Relaxed surfaces of Ba2Pb (Fm-3m)

Miller indices refer to the conventional cell with roughly a = 8.5 Å. A slab's termination, or an adsorbate's site, needn't be the most stable one. Unless it was free, the lattice is the bulk crystal's, which may come from another functional.

A (111) slab (6 Ba and 3 Pb atoms), relaxed in r2SCAN:
9
Lattice="6.0007 0 0 -3.0003 5.1967 0 0 0 28.0488" pbc="T T F"
Ba 3 1.732 7.886
Pb 0 0 9.085
Ba 0 3.464 10.361
Ba 0 0 12.79
Pb 0 3.464 14.024
Ba 3 1.732 15.259
Ba 0 3.464 17.688
Pb 3 1.732 18.964
Ba 0 0 20.162

A (331) slab (16 Ba and 8 Pb atoms), relaxed in r2SCAN:
24
Lattice="6.0007 0 0 3.0003 13.0781 0 0 0 30.4015" pbc="T T F"
Ba 3 2.319 7.944
Pb 6.001 0.266 8.52
Ba 6.001 11.424 8.871
Ba 6.001 6.784 9.825
Pb 3 4.876 10.401
Ba 6.001 2.793 10.966
Ba 3 11.745 11.781
Pb 6.001 9.65 12.122
Ba 3 7.618 12.709
Ba 3 3.425 13.765
Pb 6.001 1.335 14.322
Ba 6.001 12.377 14.752
Ba 6.001 8.273 15.65
Pb 3 6.237 16.079
Ba 6.001 4.146 16.637
Ba 3 13.032 17.693
Pb 6.001 11 18.28
Ba 3 8.905 18.62
Ba 3 4.778 19.435
Pb 6.001 2.696 20.001
Ba 3 0.788 20.576
Ba 6.001 9.226 21.53
Pb 3 7.306 21.881
Ba 6.001 5.253 22.458

A (110) slab (20 Ba and 10 Pb atoms), relaxed in r2SCAN with the first 12 atoms held:
30
Lattice="6.0007 0 0 0 16.9724 0 0 0 30.8017" pbc="T T F"
Pb 0 0 13.901
Ba 3 2.122 13.901
Ba 3 6.365 13.901
Pb 0 8.486 13.901
Ba 3 10.608 13.901
Ba 3 14.851 13.901
Ba 0 2.122 16.901
Pb 3 4.243 16.901
Ba 0 6.365 16.901
Ba 0 10.608 16.901
Pb 3 12.729 16.901
Ba 0 14.851 16.901
Ba 3 2.08 8.002
Ba 3 14.894 7.997
Pb 0 0.004 8.076
Pb 3 4.243 10.947
Ba 0 6.194 10.911
Ba 0 10.782 10.905
Pb 3 12.731 10.935
Ba 0 2.073 10.979
Ba 0 14.901 10.976
Ba 3 10.656 19.822
Ba 3 14.801 19.826
Ba 3 1.948 19.897
Ba 3 6.535 19.891
Pb 0 8.486 19.855
Pb 0 16.971 19.866
Pb 3 12.725 22.725
Ba 0 10.65 22.799
Ba 0 14.807 22.805

A (211) slab (36 Ba and 18 Pb atoms), relaxed in r2SCAN:
54
Lattice="12.0013 0 0 0 14.6986 0 0 0 31.3902" pbc="T T F"
Ba 6 9.958 7.811
Ba 11.993 10.383 7.787
Pb 11.991 13.71 8.469
Ba 3.113 13.179 9.493
Ba 8.881 13.16 9.529
Pb 3.078 9.534 9.613
Pb 8.916 9.528 9.623
Ba 2.996 5.945 9.656
Ba 9 5.933 9.664
Ba 11.993 1.295 11.09
Ba 6.01 1.33 11.395
Pb 6.002 4.866 11.433
Pb 11.997 4.95 11.425
Ba 11.994 8.546 11.441
Ba 6 8.443 11.545
Ba 2.988 11.028 13.029
Pb 3.059 14.694 12.968
Pb 8.941 14.691 13.025
Ba 2.952 3.643 13.139
Ba 9.008 11.022 13.067
Ba 9.05 3.63 13.19
Ba 0.013 13.554 14.697
Pb 6.003 9.824 14.84
Pb 11.997 9.846 14.805
Ba 5.984 13.498 14.81
Ba 0.011 6.142 14.873
Ba 5.992 6.061 14.9
Ba 3.009 8.638 16.491
Ba 8.99 8.556 16.517
Ba 3.017 1.201 16.58
Pb 2.998 4.874 16.55
Pb 9.005 4.853 16.585
Ba 8.988 1.145 16.694
Ba 11.952 11.068 18.201
Ba 11.995 3.677 18.323
Ba 6.049 11.056 18.251
Pb 0.06 0.007 18.365
Pb 5.942 0.004 18.422
Ba 6.013 3.67 18.361
Ba 3.001 6.256 19.846
Ba 9.008 6.152 19.949
Pb 9.005 9.748 19.965
Pb 2.999 9.833 19.958
Ba 2.991 13.369 19.995
Ba 9.01 13.404 20.3
Ba 0.001 8.766 21.726
Ba 6.005 8.754 21.734
Pb 0.085 5.17 21.767
Pb 5.923 5.165 21.777
Ba 0.12 1.538 21.861
Ba 5.888 1.52 21.897
Pb 9.011 0.989 22.921
Ba 9.009 4.316 23.603
Ba 3.001 4.741 23.58

A (211) slab (36 Ba and 18 Pb atoms), relaxed in r2SCAN:
54
Lattice="12.0013 0 0 0 14.6986 0 0 0 31.3902" pbc="T T F"
Ba 5.991 10.074 7.708
Ba 11.985 10.45 8.065
Pb 3.104 9.53 9.522
Pb 8.876 9.524 9.521
Ba 8.973 5.947 9.633
Ba 3.018 5.952 9.627
Ba 3.145 13.089 9.769
Ba 8.834 13.077 9.803
Pb 11.994 12.423 10.894
Ba 11.997 1.274 11.291
Ba 6.006 1.41 11.347
Pb 5.998 4.922 11.408
Pb 11.999 4.929 11.376
Ba 5.995 8.506 11.485
Ba 11.991 8.607 11.456
Pb 3.113 0.071 12.993
Pb 8.893 0.06 13.055
Ba 3.002 3.693 13.149
Ba 2.853 11.012 13.062
Ba 9.14 10.999 13.076
Ba 9.001 3.68 13.175
Ba 0.005 13.475 14.571
Ba 0.032 6.115 14.846
Pb 6 9.832 14.804
Ba 5.992 13.478 14.788
Ba 5.971 6.109 14.866
Pb 11.999 9.756 14.887
Pb 9.003 4.942 16.503
Ba 3.03 8.59 16.524
Ba 8.969 8.584 16.544
Ba 3.009 1.221 16.602
Pb 3.001 4.866 16.586
Ba 8.996 1.223 16.819
Ba 0 11.019 18.215
Ba 5.999 11.005 18.242
Ba 6.148 3.686 18.328
Ba 11.862 3.7 18.314
Pb 0.108 14.638 18.335
Pb 5.888 14.628 18.397
Ba 9.012 6.092 19.934
Ba 3.006 6.193 19.905
Pb 3.003 9.776 19.982
Pb 9.004 9.77 20.014
Ba 2.995 13.288 20.043
Ba 9.005 13.425 20.099
Pb 9.008 2.276 20.496
Ba 0.167 1.622 21.587
Ba 5.856 1.61 21.621
Ba 5.983 8.747 21.764
Ba 0.028 8.752 21.757
Pb 0.125 5.175 21.869
Pb 5.897 5.168 21.868
Ba 9.017 4.249 23.325
Ba 3.01 4.625 23.682
